Relaxed structures: BaSn0.25Ti0.75O3/BaSnO3 on SrHfO3(001)

Each layer is strained to the substrate's lattice, and an alloy is one ordered cell. In a superlattice, the layers' middles were held while the interfaces relaxed.

A superlattice of the two layers (Ba24O72Sn16Ti8), relaxed in r2SCAN:
120
Lattice="5.78 0 0 0 5.78 0 0 -0.0001 48.9802" pbc="T T T"
O 0.031 0 2.044
Ba 2.854 0 2.024
O 2.925 2.89 2.048
Ba 5.747 2.89 2.024
Ti 5.617 0 3.985
O 4.404 1.4 3.998
O 1.517 1.493 3.999
Ti 2.731 2.89 4.01
O 1.517 4.287 3.999
O 4.404 4.38 3.998
O 0.038 0 5.931
Ba 2.858 0 5.977
O 2.916 2.89 5.983
Ba 5.744 2.89 5.977
Sn 0 0 7.979
O 1.481 1.481 7.979
O 4.299 1.481 7.979
Ti 2.89 2.89 7.979
O 1.481 4.299 7.979
O 4.299 4.299 7.979
O 0 0 10.034
Ba 2.89 0 10.005
Ba 0 2.89 10.005
O 2.89 2.89 9.992
Ti 0 0 11.968
O 1.446 1.446 11.968
O 4.334 1.446 11.969
Ti 2.89 2.89 11.968
O 1.446 4.334 11.968
O 4.334 4.334 11.968
O 0 0 13.903
Ba 2.89 0 13.932
Ba 0 2.89 13.932
O 2.89 2.89 13.945
Sn 0.004 0 15.965
O 1.482 1.479 15.961
O 4.299 1.484 15.959
Ti 2.899 2.89 15.961
O 1.482 4.301 15.961
O 4.299 4.296 15.959
Ba 2.922 0 17.973
O 5.741 0 18.019
Ba 0.04 2.89 17.973
O 2.868 2.89 17.969
Ti 3.05 2.89 19.948
Ti 0.162 0 19.975
O 1.375 1.4 19.961
O 4.263 1.492 19.96
O 4.263 4.288 19.96
O 1.375 4.38 19.961
Ba 2.926 0 21.944
O 5.75 0 21.923
Ba 0.034 2.89 21.944
O 2.858 2.89 21.92
Sn 0.001 0 24.018
O 1.446 1.442 24.017
O 4.337 1.446 24.016
Sn 2.891 2.89 24.01
O 1.445 4.337 24.017
O 4.337 4.334 24.016
Ba 2.89 0 26.097
O 5.778 0 26.098
O 2.889 2.89 26.095
Ba 5.779 2.89 26.097
Sn 5.779 0 28.179
O 1.445 1.445 28.179
O 4.335 1.445 28.179
Sn 2.889 2.89 28.178
O 1.445 4.335 28.179
O 4.335 4.335 28.179
Ba 2.89 0 30.26
O 5.779 0 30.26
Ba 0 2.89 30.26
O 2.89 2.89 30.26
Sn 0 0 32.341
O 1.445 1.445 32.341
O 4.335 1.445 32.342
Sn 2.89 2.89 32.341
O 1.445 4.335 32.341
O 4.335 4.335 32.342
O 0.001 0 34.421
Ba 2.89 0 34.421
Ba 0 2.89 34.421
O 2.889 2.89 34.421
Sn 0 0 36.501
O 1.445 1.445 36.502
O 4.335 1.445 36.5
Sn 2.89 2.89 36.501
O 1.445 4.335 36.502
O 4.335 4.335 36.5
Ba 2.89 0 38.581
O 5.779 0 38.581
Ba 0 2.89 38.581
O 2.891 2.89 38.581
Sn 0 0 40.653
O 1.445 1.445 40.652
O 4.335 1.445 40.652
Sn 2.89 2.89 40.653
O 1.445 4.335 40.652
O 4.335 4.335 40.652
O 0 0 42.724
Ba 2.89 0 42.725
Ba 0 2.89 42.725
O 2.89 2.89 42.725
Sn 0.001 0 44.796
O 1.445 1.445 44.796
O 4.335 1.445 44.797
Sn 2.89 2.89 44.798
O 1.445 4.335 44.796
O 4.335 4.335 44.797
O 0.002 0 46.868
Ba 2.891 0 46.87
Ba 0.001 2.89 46.87
O 2.89 2.89 46.871
Sn 5.779 0 48.94
O 1.443 1.447 48.942
O 4.334 1.442 48.939
Sn 2.889 2.89 48.947
O 1.443 4.333 48.942
O 4.334 4.338 48.939
